Relaxed structures: P41212 Ti5Si4(001) on P63/mmc Ru(0001)

2 cells of Ti5Si4(001) on 15 of Ru(0001), with [110] along [7-5-20]; the film is strained by +5.0% and +1.0% in the plane and −1.2% along its normal. The learned potential PET-MAD placed the film on the substrate, for up to three pairs of terminations. DFT then relaxed up to 6 Å on each side of the interface, with the rest of the substrate held and the rest of the film rigid, and the same atoms of each slab alone.

The interface (90 Ru, 32 Si and 40 Ti atoms), relaxed in r2SCAN+rVV10:
162
Lattice="-2.6992 9.3502 0 -9.4471 -2.3375 0 0 0 38.4" pbc="T T F"
Ru -9.446 -0.78 7.553
Ru -6.747 -0.78 7.553
Ru -4.048 -0.78 7.553
Ru -8.097 1.557 7.553
Ru -5.397 1.557 7.553
Ru -2.698 1.557 7.553
Ru -9.446 3.895 7.553
Ru -6.747 3.895 7.553
Ru -4.048 3.895 7.553
Ru -1.349 3.895 7.553
Ru -10.796 6.232 7.553
Ru -8.097 6.232 7.553
Ru -5.397 6.232 7.553
Ru -2.698 6.232 7.553
Ru -4.048 8.57 7.553
Ru -8.097 -1.558 9.606
Ru -9.447 0.78 9.606
Ru -6.748 0.78 9.606
Ru -4.049 0.779 9.606
Ru -1.349 0.78 9.606
Ru -10.796 3.117 9.606
Ru -8.097 3.117 9.606
Ru -5.398 3.117 9.606
Ru -2.699 3.117 9.606
Ru -9.447 5.455 9.606
Ru -6.748 5.455 9.606
Ru -4.049 5.455 9.606
Ru -8.097 7.792 9.606
Ru -5.398 7.792 9.606
Ru -2.699 7.792 9.606
Ru -9.448 -0.78 11.757
Ru -6.749 -0.78 11.757
Ru -4.049 -0.78 11.757
Ru -8.098 1.557 11.757
Ru -5.399 1.557 11.757
Ru -2.7 1.557 11.757
Ru -9.448 3.895 11.757
Ru -6.749 3.895 11.757
Ru -4.049 3.895 11.757
Ru -1.35 3.895 11.757
Ru -10.797 6.232 11.757
Ru -8.098 6.232 11.757
Ru -5.399 6.232 11.757
Ru -2.7 6.232 11.757
Ru -4.049 8.57 11.757
Ru -8.084 -1.543 13.884
Ru -9.438 0.784 13.889
Ru -6.742 0.772 13.879
Ru -4.047 0.772 13.895
Ru -1.341 0.787 13.91
Ru -10.802 3.12 13.893
Ru -8.079 3.108 13.889
Ru -5.383 3.115 13.893
Ru -2.707 3.113 13.892
Ru -9.443 5.446 13.874
Ru -6.721 5.454 13.908
Ru -4.051 5.455 13.905
Ru -8.09 7.796 13.886
Ru -5.387 7.78 13.891
Ru -2.705 7.793 13.889
Ru -9.4 -0.761 16.006
Ru -6.752 -0.819 16.018
Ru -4.013 -0.834 16.003
Ru -5.432 1.55 16.004
Ru -8.09 1.583 16
Ru -2.702 1.573 16.022
Ru -9.41 3.822 15.962
Ru -6.768 3.878 16.01
Ru -4.047 3.937 16.02
Ru -1.372 3.886 15.997
Ru -8.081 6.223 15.956
Ru -2.731 6.225 15.989
Ru -10.821 6.298 15.954
Ru -4.101 8.585 16.015
Ru -5.337 6.255 16.061
Ru -9.484 5.417 17.887
Ru -4.117 0.743 18.034
Ru -2.701 7.902 18.022
Ru -6.778 0.727 18.08
Ru -1.209 0.833 18.116
Ru -9.451 0.869 18.085
Ru -10.788 3.094 18.053
Ru -5.419 3.137 18.054
Ru -2.716 3.214 18.144
Ru -6.687 5.438 18.137
Ru -8.043 7.726 18.083
Ru -8.175 3.187 18.707
Ru -7.95 -1.583 18.776
Ru -5.375 8.036 18.828
Ru -4.082 5.269 19.045
Si -5.636 1.63 19.862
Si -2.212 6.641 19.905
Ti -2.843 1.499 19.96
Ti -8.773 5.679 19.99
Si -9.69 -0.242 20.137
Si -6.348 6.484 20.292
Ti -5.175 -0.751 20.389
Ti -2.934 8.964 20.412
Ti -10.586 2.111 20.458
Ti -6.071 4.015 20.506
Si -3.589 3.729 21.145
Si -2.663 -0.627 21.223
Si -8.532 3.453 21.153
Si -10.013 7.446 21.255
Ti -7.687 0.771 21.592
Ti -4.19 6.328 21.725
Ti -4.743 1.474 22.129
Ti -10.777 4.897 22.131
Ti -1.626 2.133 22.474
Ti -7.761 5.808 22.509
Si -6.831 2.967 22.814
Si -3.563 8.63 22.891
Si -5.893 -0.84 22.991
Si -2.307 4.859 22.959
Ti -9.335 2.809 23.517
Ti -8.129 -1.917 23.628
Ti -3.435 -0.691 23.593
Ti -4.623 3.963 23.596
Si -9.1 0.344 24.091
Si -5.727 6.167 24.113
Si -3.493 1.743 24.328
Si -9.574 5.235 24.334
Ti -6.359 1.075 24.661
Ti -2.931 6.805 24.679
Ti -1.123 0.566 25.07
Ti -7.196 4.073 25.07
Ti -1.978 3.605 25.457
Ti -8.051 7.112 25.457
Si -8.634 1.99 25.826
Si -5.26 7.834 25.826
Si -4.79 2.91 26.029
Si -10.863 6.416 26.029
Ti -8.471 -0.501 26.497
Ti -5.097 5.343 26.497
Ti -3.684 0.645 26.602
Ti -9.757 4.152 26.602
Si -5.943 -0.312 27.109
Si -2.569 5.532 27.109
Si -1.45 1.776 27.318
Si -7.524 5.282 27.318
Ti -6.81 2.471 27.656
Ti -3.436 8.315 27.656
Ti -9.811 1.704 28.081
Ti -6.437 7.547 28.081
Ti -3.451 3.305 28.506
Ti -9.524 6.811 28.506
Si -7.628 0.131 28.795
Si -4.254 5.975 28.795
Si -2.666 0.506 28.958
Si -8.739 4.012 28.958
Ti -5.166 0.401 29.518
Ti -11.239 3.908 29.518
Ti -9.846 -0.711 29.651
Ti -6.472 5.133 29.651
Si -5.551 2.835 30.131
Si -11.624 6.341 30.131
Ti -8.084 2.001 30.346
Ti -4.71 7.845 30.346
Si -1.455 3.878 30.449
Si -7.528 7.384 30.449
Ti -7.239 -1.142 30.912
Ti -3.866 4.702 30.912

The strained slab of P41212 Ti5Si4(001) alone (32 Si and 40 Ti atoms), relaxed in r2SCAN+rVV10:
72
Lattice="-2.6992 9.3502 0 -9.4471 -2.3375 0 0 0 25.6" pbc="T T F"
Si -5.611 1.218 7.145
Si -2.237 7.062 7.146
Ti -3.044 1.893 7.311
Ti -9.117 5.4 7.311
Si -9.972 0.168 7.616
Si -6.598 6.012 7.616
Ti -9.403 -2.268 7.997
Ti -6.029 3.576 7.997
Ti -4.755 -1.003 8.077
Ti -10.828 2.503 8.077
Si -2.465 -0.122 8.661
Si -8.539 3.384 8.661
Si -3.639 3.859 8.766
Si -9.712 7.365 8.766
Ti -7.737 0.671 9.032
Ti -4.363 6.515 9.032
Ti -4.661 1.461 9.564
Ti -10.734 4.968 9.564
Ti -1.736 2.24 10.035
Ti -7.809 5.746 10.034
Si -6.864 2.885 10.307
Si -3.49 8.729 10.307
Si -5.794 -0.837 10.485
Si -2.42 5.007 10.485
Ti -3.338 -0.667 11.032
Ti -9.412 2.839 11.032
Ti -8.078 -1.868 11.11
Ti -4.704 3.976 11.11
Si -9.124 0.364 11.568
Si -5.75 6.208 11.568
Si -3.534 1.756 11.819
Si -9.607 5.262 11.819
Ti -6.354 1.068 12.159
Ti -2.98 6.912 12.159
Ti -1.142 0.592 12.556
Ti -7.215 4.098 12.556
Ti -1.997 3.631 12.944
Ti -8.07 7.138 12.944
Si -8.653 2.016 13.313
Si -5.279 7.859 13.313
Si -4.808 2.935 13.516
Si -10.881 6.442 13.516
Ti -8.49 -0.476 13.983
Ti -5.116 5.368 13.983
Ti -3.703 0.671 14.088
Ti -9.776 4.177 14.088
Si -5.962 -0.286 14.595
Si -2.588 5.557 14.595
Si -1.469 1.802 14.804
Si -7.542 5.308 14.804
Ti -6.829 2.497 15.142
Ti -3.455 8.34 15.142
Ti -9.83 1.729 15.568
Ti -6.456 7.573 15.568
Ti -3.47 3.331 15.993
Ti -9.543 6.837 15.993
Si -7.647 0.157 16.282
Si -4.273 6.001 16.282
Si -2.685 0.531 16.444
Si -8.758 4.038 16.444
Ti -5.184 0.427 17.005
Ti -1.81 6.271 17.005
Ti -9.864 -0.685 17.138
Ti -6.49 5.159 17.138
Si -5.569 2.861 17.618
Si -11.643 6.367 17.618
Ti -8.103 2.027 17.832
Ti -4.729 7.871 17.832
Si -1.474 3.903 17.935
Si -7.547 7.41 17.935
Ti -7.258 -1.116 18.399
Ti -3.884 4.728 18.399

The strained slab of P41212 Ti5Si4(001) alone (32 Si and 40 Ti atoms), relaxed in r2SCAN+rVV10:
72
Lattice="-2.6992 9.3502 0 -9.4471 -2.3375 0 0 0 25.6" pbc="T T F"
Ti -10.312 1.686 7.192
Ti -6.938 7.529 7.192
Si -8.418 0 7.626
Si -5.044 5.844 7.626
Ti -4.063 3.214 7.788
Ti -10.136 6.721 7.788
Si -3.503 0.593 7.951
Si -9.575 4.099 7.951
Ti -5.975 0.211 8.454
Ti -2.6 6.054 8.454
Ti -1.205 1.438 8.587
Ti -7.278 4.944 8.587
Si -6.134 2.724 9.149
Si -2.76 8.568 9.149
Si -2.174 3.717 9.306
Si -8.247 7.224 9.306
Ti -8.951 2.033 9.575
Ti -5.577 7.876 9.575
Ti -8.035 -1.035 10.022
Ti -4.661 4.809 10.022
Ti -3.789 1.857 10.458
Ti -9.862 5.363 10.458
Si -6.624 1.049 10.79
Si -3.25 6.893 10.79
Si -0.985 2.486 11.003
Si -7.058 5.992 11.003
Ti -0.696 0.045 11.501
Ti -6.769 3.551 11.501
Ti -5.464 -1.093 11.612
Ti -2.09 4.751 11.612
Si -3.206 -0.128 12.076
Si -9.279 3.378 12.076
Si -4.324 3.657 12.286
Si -10.397 7.163 12.286
Ti -8.466 0.593 12.655
Ti -5.093 6.436 12.655
Ti -5.43 1.364 13.051
Ti -11.503 4.871 13.051
Ti -2.342 2.131 13.426
Ti -8.416 5.637 13.426
Si -7.605 2.844 13.782
Si -4.231 8.688 13.782
Si -6.5 -0.957 14.007
Si -3.126 4.887 14.007
Ti -4.053 -0.74 14.494
Ti -10.126 2.766 14.494
Ti -8.799 -1.937 14.559
Ti -5.425 3.907 14.559
Si -9.862 0.275 15.113
Si -6.488 6.119 15.113
Si -4.182 1.679 15.275
Si -10.255 5.185 15.275
Ti -7.098 1.052 15.582
Ti -3.724 6.895 15.582
Ti -1.859 0.508 16.012
Ti -7.932 4.014 16.012
Ti -2.708 3.552 16.534
Ti -8.781 7.058 16.534
Si -9.455 1.928 16.821
Si -6.081 7.772 16.821
Si -5.463 2.896 16.903
Si -11.536 6.402 16.903
Ti -9.181 -0.529 17.514
Ti -5.807 5.315 17.514
Ti -4.365 0.618 17.585
Ti -10.438 4.124 17.585
Si -6.734 -0.137 17.972
Si -3.36 5.707 17.972
Ti -7.467 2.347 18.276
Ti -4.093 8.19 18.276
Si -2.092 1.413 18.399
Si -8.165 4.92 18.399

The interface (90 Ru, 32 Si and 40 Ti atoms), relaxed in r2SCAN+rVV10:
162
Lattice="-2.6992 9.3502 0 -9.4471 -2.3375 0 0 0 38.4" pbc="T T F"
Ru -9.446 -0.78 7.552
Ru -6.747 -0.78 7.552
Ru -4.048 -0.78 7.552
Ru -8.097 1.557 7.552
Ru -5.397 1.557 7.552
Ru -2.698 1.557 7.552
Ru -9.446 3.895 7.552
Ru -6.747 3.895 7.552
Ru -4.048 3.895 7.552
Ru -1.349 3.895 7.552
Ru -10.796 6.232 7.552
Ru -8.097 6.232 7.552
Ru -5.397 6.232 7.552
Ru -2.698 6.232 7.552
Ru -4.048 8.57 7.552
Ru -8.097 -1.558 9.604
Ru -9.447 0.78 9.604
Ru -6.748 0.78 9.604
Ru -4.049 0.779 9.604
Ru -1.349 0.78 9.604
Ru -10.796 3.117 9.604
Ru -8.097 3.117 9.604
Ru -5.398 3.117 9.604
Ru -2.699 3.117 9.604
Ru -9.447 5.455 9.604
Ru -6.748 5.455 9.604
Ru -4.049 5.455 9.604
Ru -8.097 7.792 9.604
Ru -5.398 7.792 9.604
Ru -2.699 7.792 9.604
Ru -9.448 -0.78 11.756
Ru -6.749 -0.78 11.756
Ru -4.049 -0.78 11.756
Ru -8.098 1.557 11.756
Ru -5.399 1.557 11.756
Ru -2.7 1.557 11.756
Ru -9.448 3.895 11.756
Ru -6.749 3.895 11.756
Ru -4.049 3.895 11.756
Ru -1.35 3.895 11.756
Ru -10.797 6.232 11.756
Ru -8.098 6.232 11.756
Ru -5.399 6.232 11.756
Ru -2.7 6.232 11.756
Ru -4.049 8.57 11.756
Ru -8.085 -1.551 13.886
Ru -9.438 0.794 13.892
Ru -6.751 0.78 13.906
Ru -4.048 0.78 13.913
Ru -1.345 0.787 13.896
Ru -10.8 3.108 13.907
Ru -8.082 3.104 13.898
Ru -5.388 3.12 13.903
Ru -2.702 3.125 13.899
Ru -9.446 5.444 13.889
Ru -6.739 5.443 13.897
Ru -4.041 5.444 13.901
Ru -8.106 7.8 13.89
Ru -5.405 7.789 13.872
Ru -2.694 7.78 13.888
Ru -4.067 8.537 15.926
Ru -9.397 -0.758 15.986
Ru -6.755 -0.772 16.007
Ru -4.06 -0.815 15.995
Ru -2.703 1.597 15.995
Ru -9.429 3.832 15.991
Ru -6.767 3.859 16.023
Ru -1.356 3.874 16.047
Ru -2.713 6.244 16.015
Ru -10.849 6.271 15.967
Ru -8.088 6.251 15.966
Ru -5.37 6.257 15.999
Ru -8.086 1.601 16.069
Ru -5.418 1.563 16.062
Ru -4.072 3.92 16.07
Ru -9.517 5.422 17.907
Ru -1.238 0.713 17.967
Ru -6.681 5.437 18.049
Ru -3.947 0.7 18.06
Ru -10.794 3.121 18.082
Ru -8.155 7.792 18.148
Ru -5.334 7.763 18.12
Ru -8.068 -1.594 18.23
Ru -9.38 0.748 18.167
Ru -5.421 3.156 18.158
Ru -2.754 3.25 18.195
Ru -2.74 7.839 18.16
Ru -6.781 0.787 18.261
Ru -4.09 5.487 18.341
Ru -8.128 3.139 18.836
Si -2.358 1.589 19.706
Si -8.23 5.587 19.752
Ti -5 1.326 20.067
Ti -10.779 4.744 20.084
Ti -6.753 7.686 20.146
Ti -10.225 1.744 20.155
Si -6.669 -0.868 20.363
Ti -9.396 -1.436 20.473
Ti -5.908 4.447 20.485
Si -3.14 5.035 20.557
Si -8.632 3.699 21.214
Ti -7.611 1.4 21.296
Ti -4.187 7.269 21.307
Si -2.656 0.144 21.49
Ti -2.939 2.704 21.77
Ti -8.992 6.176 21.923
Si -11.487 6.066 22.227
Si -9.856 0.478 22.346
Si -5.438 2.585 22.251
Si -6.441 6.342 22.353
Ti -10.751 3.25 22.698
Ti -4.77 -0.248 22.778
Ti -7.691 -0.978 22.999
Ti -4.294 4.866 23.045
Ti -7.31 4.086 23.535
Ti -1.222 0.584 23.589
Si -6.65 1.29 23.84
Si -3.232 7.125 23.835
Si -2.095 3.37 24.097
Si -8.123 6.866 24.163
Ti -4.4 2.42 24.583
Ti -10.441 5.928 24.574
Ti -9.048 1.221 24.652
Ti -5.636 7.072 24.656
Si -3.252 0.159 25.16
Si -9.325 3.665 25.16
Si -8.879 -1.258 25.356
Si -5.505 4.585 25.356
Ti -6.064 -0.521 25.726
Ti -2.69 5.323 25.726
Ti -6.916 2.5 26.116
Ti -3.543 8.344 26.116
Ti -1.728 2.031 26.509
Ti -7.801 5.537 26.509
Si -4.529 1.358 26.876
Si -10.602 4.864 26.876
Si -8.401 0.412 27.043
Si -5.027 6.256 27.043
Ti -9.443 2.646 27.582
Ti -6.069 8.49 27.582
Ti -4.739 3.762 27.665
Ti -10.812 7.268 27.665
Si -2.28 3.957 28.191
Si -8.353 7.463 28.191
Si -1.196 0.217 28.364
Si -7.269 3.723 28.364
Ti -6.383 0.875 28.61
Ti -3.009 6.719 28.61
Ti -3.331 1.669 29.157
Ti -9.404 5.176 29.157
Ti -9.741 0.157 29.387
Ti -6.367 6 29.387
Si -4.507 -0.628 29.95
Si -10.58 2.878 29.95
Si -5.616 3.083 30.041
Si -11.689 6.589 30.041
Ti -6.8 -1.649 30.5
Ti -3.426 4.195 30.5
Ti -8.159 2.953 30.579
Ti -4.785 8.797 30.579
Si -7.674 0.598 30.863
Si -4.3 6.442 30.863

The strained slab of P41212 Ti5Si4(001) alone (32 Si and 40 Ti atoms), relaxed in r2SCAN+rVV10:
72
Lattice="-2.6992 9.3502 0 -9.4471 -2.3375 0 0 0 25.6" pbc="T T F"
Si -2.339 1.879 7.066
Si -8.412 5.385 7.066
Ti -4.813 1.185 7.752
Ti -10.297 1.74 7.799
Ti -10.886 4.691 7.752
Ti -6.924 7.584 7.799
Si -6.463 -0.656 8.428
Si -3.089 5.188 8.428
Ti -9.557 -1.191 8.471
Ti -6.183 4.653 8.471
Si -2.606 0.201 8.73
Si -8.679 3.708 8.73
Ti -7.645 1.473 9.244
Ti -4.271 7.317 9.244
Ti -2.924 2.745 9.407
Ti -8.997 6.251 9.407
Si -5.4 2.592 9.849
Si -11.473 6.098 9.849
Si -9.888 0.664 10.068
Si -6.514 6.508 10.068
Ti -4.596 -0.134 10.405
Ti -10.669 3.372 10.405
Ti -7.72 -0.921 10.748
Ti -4.346 4.923 10.748
Ti -1.276 0.636 11.184
Ti -7.349 4.143 11.184
Si -6.6 1.343 11.559
Si -3.226 7.187 11.559
Si -2.105 3.451 11.791
Si -8.179 6.958 11.791
Ti -9.034 1.295 12.346
Ti -4.373 2.481 12.262
Ti -10.446 5.988 12.262
Ti -5.66 7.138 12.346
Si -3.263 0.222 12.847
Si -9.336 3.728 12.847
Si -8.889 -1.196 13.043
Si -5.515 4.648 13.043
Ti -6.075 -0.458 13.414
Ti -2.701 5.385 13.414
Ti -6.927 2.563 13.803
Ti -3.553 8.407 13.803
Ti -1.738 2.093 14.196
Ti -7.812 5.6 14.196
Si -4.539 1.42 14.563
Si -10.612 4.927 14.563
Si -8.412 0.474 14.731
Si -5.038 6.318 14.731
Ti -3.381 -0.798 15.269
Ti -9.454 2.709 15.269
Ti -4.749 3.824 15.352
Ti -10.822 7.331 15.352
Si -2.29 4.019 15.878
Si -8.363 7.526 15.878
Si -1.206 0.28 16.052
Si -7.279 3.786 16.052
Ti -6.394 0.938 16.297
Ti -3.02 6.782 16.297
Ti -3.341 1.732 16.844
Ti -9.414 5.238 16.844
Ti -9.751 0.219 17.075
Ti -6.377 6.063 17.075
Si -4.517 -0.565 17.637
Si -10.59 2.941 17.637
Si -5.627 3.145 17.729
Si -11.7 6.652 17.729
Ti -6.81 -1.586 18.188
Ti -3.436 4.258 18.188
Ti -2.097 -0.49 18.267
Ti -8.17 3.016 18.267
Si -7.684 0.661 18.55
Si -4.311 6.505 18.55
